Relaxed point defects in Cu2KPS4 (I-42m)

Each is one defect in a periodic cell, named by the atoms that it adds and removes. Nearby atoms may have rearranged, and its site needn't be the most stable one. Unless it was free, the lattice is the bulk crystal's, which may come from another functional.

Cu in place of one P atom (Cu13K6P5S24, charge -3, atomic moments summing to 0.8 μB), relaxed in r2SCAN:
48
Lattice="0 -6.1406 8.3675 0 6.1406 8.3675 -9.2109 3.0703 4.1837" pbc="T T T"
S -4.886 1.15 2.938
Cu -0.034 0.003 4.189
K -2.961 3.022 4.227
K -9.173 3.104 4.271
S -7.258 1.138 5.425
S -1.134 1.274 5.686
Cu -3.024 0.156 6.189
Cu -0.084 -3.08 6.255
Cu -0.09 3.158 6.346
Cu -6.276 3.215 6.35
S -8.098 4.377 6.948
S -1.964 -1.894 7.128
S -4.373 2.015 7.085
S -1.997 4.35 7.278
K -6.197 6.093 8.344
P -3.086 -3.064 8.364
K -6.2 0.045 8.39
P -3.184 3.07 8.373
S -1.997 1.792 9.471
S -1.949 -4.221 9.601
S -4.275 -1.913 9.586
S -4.387 4.119 9.654
S -8.101 1.761 9.801
Cu -3.076 -0.067 10.431
Cu -6.214 2.816 10.36
Cu -0.11 2.987 10.404
Cu -6.086 -3.143 10.52
Cu -0.054 -3.055 10.476
Cu -3.013 6.016 10.545
S -1.133 4.884 11.051
S -1.141 -1.152 11.282
S -4.833 1.126 11.345
S -7.259 5.037 11.314
S -7.172 -1.236 11.382
K -9.166 3.054 12.455
K -2.966 3.144 12.514
P -6.099 6.153 12.55
P -6.029 -0.007 12.556
S -7.182 1.232 13.718
S -4.861 -1.139 13.788
S -1.15 1.154 13.819
S -4.905 5.005 13.803
Cu -6.086 3.138 14.576
Cu -3.089 0.057 14.674
S -4.272 1.919 15.511
S -8.055 4.248 15.463
P -9.194 3.076 16.733
S -8.054 1.905 18.002

P in place of one S atom (Cu12K6P7S23, charge -1), relaxed in r2SCAN:
48
Lattice="0 -6.1406 8.3675 0 6.1406 8.3675 -9.2109 3.0703 4.1837" pbc="T T T"
S -1.2 -1.175 2.97
S -4.97 1.186 2.977
K -3.003 3.06 4.174
K -9.181 3.092 4.262
S -7.293 1.134 5.445
S -1.204 1.093 5.48
Cu -3.115 -0.049 6.207
Cu -0.048 -3.052 6.294
Cu -0.051 3.038 6.263
Cu -6.243 3.147 6.428
S -4.244 1.957 7.08
S -1.917 -1.891 7.171
P -7.982 4.333 7.208
S -1.89 4.269 7.161
K -6.116 0.016 8.347
P -3.072 3.069 8.349
P -3.085 -3.085 8.373
P -9.185 3.102 8.351
S -1.9 1.868 9.549
S -1.928 -4.241 9.614
S -4.259 -1.929 9.607
S -8.089 1.839 9.609
S -4.23 4.188 9.621
Cu -6.215 3.036 10.339
Cu -6.179 -3.097 10.435
Cu -0.043 3.085 10.424
Cu -3.087 0.005 10.484
Cu -3.077 6.143 10.533
S -7.292 5 11.247
S -7.293 -1.155 11.309
S -1.142 -1.149 11.268
S -4.97 1.175 11.265
P -6.107 0.009 12.527
P -0.001 -0.003 12.542
K -3.061 3.045 12.55
K -9.157 3.06 12.521
P -6.158 6.13 12.542
S -4.921 -1.156 13.731
S -1.16 1.144 13.802
S -7.258 1.167 13.766
S -4.988 4.94 13.763
Cu -3.088 -0.014 14.58
Cu -6.182 3.093 14.637
Cu -9.192 -0.107 14.723
S -4.227 1.945 15.438
S -8.052 4.258 15.509
K -6.034 0.068 16.789
S -8.066 1.887 17.962

P in place of one Cu atom (Cu11K6P7S24, charge +2), loosely relaxed in r2SCAN:
48
Lattice="0 -6.1406 8.3675 0 6.1406 8.3675 -9.2109 3.0703 4.1837" pbc="T T T"
S -1.195 -1.062 2.897
S -4.976 1.238 3.051
P -0.138 0.127 4.176
S -1.249 1.242 5.449
S -7.311 1.184 5.503
Cu -5.767 2.839 6.022
Cu -3.04 -0.031 6.26
Cu -0.025 3.135 6.4
Cu -0.103 -3.176 6.481
S -8.174 4.517 7.103
S -1.882 -1.944 7.166
S -4.178 1.788 7.236
S -1.938 4.227 7.201
P -3.115 -3.115 8.36
K -6.252 0.032 8.398
P -3.052 3.015 8.436
K -5.993 6.077 8.446
K -0.011 6.128 8.376
S -8.066 2.071 9.476
S -2.151 -4.422 9.578
S -4.256 -1.863 9.572
S -1.866 1.823 9.642
S -4.237 4.11 9.718
Cu -3.462 0.209 10.156
Cu -6.1 -3.093 10.431
Cu -6.252 3.138 10.399
Cu -0.052 3.097 10.497
Cu -3.279 6.058 10.519
S -0.813 -1.448 11.151
S -7.375 -1.134 11.303
S -5.089 1.267 11.392
S -7.314 5.057 11.353
K -3 -2.962 12.45
P -6.15 -0.048 12.535
K -9.125 3.049 12.491
K -2.99 3.058 12.578
P -6.148 6.19 12.603
S -1.211 0.942 13.67
S -5.009 -1.252 13.768
S -4.91 5.015 13.755
S -7.123 1.213 13.965
P -9.007 0.074 14.266
Cu -3.156 -0.084 14.62
Cu -6.027 3.34 14.822
S -4.282 1.935 15.44
S -8.036 4.218 15.463
P -9.052 2.981 16.747
S -7.93 1.854 17.998

P in place of one Cu atom (Cu11K6P7S24, charge +1, atomic moments summing to 0.6 μB), loosely relaxed in r2SCAN:
48
Lattice="0 -6.1406 8.3675 0 6.1406 8.3675 -9.2109 3.0703 4.1837" pbc="T T T"
K -0.003 0.038 0.134
S -1.179 -1.174 2.93
S -4.98 1.237 3.019
S -1.126 1.158 5.347
S -7.354 1.077 5.404
Cu -2.963 -0.072 6.187
Cu -0.133 -3.135 6.341
Cu -0.021 3.072 6.317
Cu -6.084 2.818 6.393
S -4.126 1.87 7.047
S -1.917 -1.948 7.217
S -7.839 3.998 7.218
S -1.872 4.258 7.189
K -6.112 0.093 8.349
P -3.134 -3.132 8.406
P -9.174 2.979 8.366
P -3.066 3.05 8.352
K -6.129 6.129 8.378
S -2.132 -4.387 9.63
S -4.282 -1.891 9.617
S -1.919 1.851 9.584
S -4.286 4.14 9.601
S -8.139 1.778 9.679
Cu -3.315 0.124 10.222
Cu -6.151 -3.093 10.448
Cu -6.256 3.011 10.406
Cu -0.055 3.058 10.45
Cu -3.285 6.059 10.443
S -1.006 -1.094 11.092
S -7.257 5.003 11.235
S -5.028 1.215 11.343
S -7.358 -1.136 11.362
K -9.19 3.137 12.417
K -2.976 -2.974 12.505
P -6.129 -0.023 12.541
P -6.139 6.143 12.536
K -3.054 3.054 12.556
S -5.03 -1.19 13.809
S -1.205 1.071 13.769
S -7.136 1.413 13.841
S -4.91 5.02 13.758
P -8.993 0.425 14.486
Cu -3.155 -0.084 14.646
Cu -6.054 3.327 14.787
S -4.286 1.933 15.464
S -8.014 4.327 15.54
P -9.104 3.111 16.779
S -8.021 1.898 17.994
